Relaxed point defects in NbNO (I41md)

Each is one defect in a periodic cell, named by the atoms that it adds and removes. Nearby atoms may have rearranged, and its site needn't be the most stable one. Unless it was free, the lattice is the bulk crystal's, which may come from another functional.

One Nb vacancy (N24Nb23O24), relaxed in r2SCAN:
71
Lattice="0 0 10.2975 -1.9583 -9.7917 -5.1488 3.9167 -27.4169 -10.2975" pbc="T T T"
N 1.982 -33.106 -13.344
Nb 1.95 -34.903 -12.921
Nb 1.931 -31.165 -12.727
N 1.926 -35.194 -10.899
N 1.913 -31.242 -10.807
N 1.837 -27.415 -10.763
N 0.069 -19.593 -8.288
Nb 0.006 -21.52 -7.665
Nb 0.052 -17.663 -7.657
O 1.989 -29.296 -7.631
O 1.972 -25.519 -7.516
O 1.951 -21.492 -7.439
O 1.943 -33.249 -7.346
N -0.059 -17.663 -5.764
N -0.039 -21.534 -5.739
N 0.007 -13.681 -5.744
Nb 1.92 -33.274 -5.132
Nb 1.895 -21.559 -5.054
Nb 1.919 -17.614 -5.108
Nb 2.08 -29.343 -5.016
O 2 -27.411 -5.003
Nb 2.001 -25.493 -5.041
Nb 1.937 -13.724 -5.042
O 1.884 -15.661 -4.861
O 1.948 -31.301 -4.783
O 1.935 -23.484 -4.844
O 1.846 -19.577 -4.788
O 1.773 -35.072 -4.589
N -1.013 -9.732 -3.961
N 2.072 -29.268 -3.087
N 2.057 -25.464 -3.103
N 1.864 -21.516 -3.119
N 1.83 -17.638 -3.117
N 1.95 -13.71 -3.126
Nb 2.1 -19.539 -2.594
Nb 1.946 -23.492 -2.502
Nb 2 -15.688 -2.476
O -0.033 -11.728 -2.351
Nb 2.053 -27.359 -2.266
O -0.011 -15.704 -2.264
O -0.054 -7.855 -2.337
O -0.362 -19.609 -1.88
N 1.905 -23.455 -0.571
N 2.071 -19.602 -0.6
N 1.977 -15.69 -0.558
Nb 0.281 -19.617 0.031
Nb -0.053 -11.864 -0.014
Nb -0.08 -7.742 -0.046
Nb -0.004 -3.877 -0.035
Nb 0.007 -15.738 0.059
O 0.013 -17.686 0.25
O -0.032 -13.774 0.154
O -0.021 -5.855 0.225
O -0.049 -21.529 0.285
O -0.064 -9.812 0.306
O -0.04 -2.082 0.543
N -0.021 -11.833 1.912
N -0.027 -7.841 1.92
N -0.044 -15.68 1.983
N 0.02 -4.089 2.058
Nb -0.082 -9.831 2.291
Nb 0.036 -2.302 2.493
Nb 0.019 -13.753 2.624
Nb 0.029 -6.025 2.7
O 1.978 -17.58 2.808
O 1.946 -13.766 2.78
O -1.771 -9.803 2.981
N -0.019 -2.01 4.515
N -0.029 -6.018 4.619
N -0.217 -9.746 5.585
O -0.009 -3.883 8.11
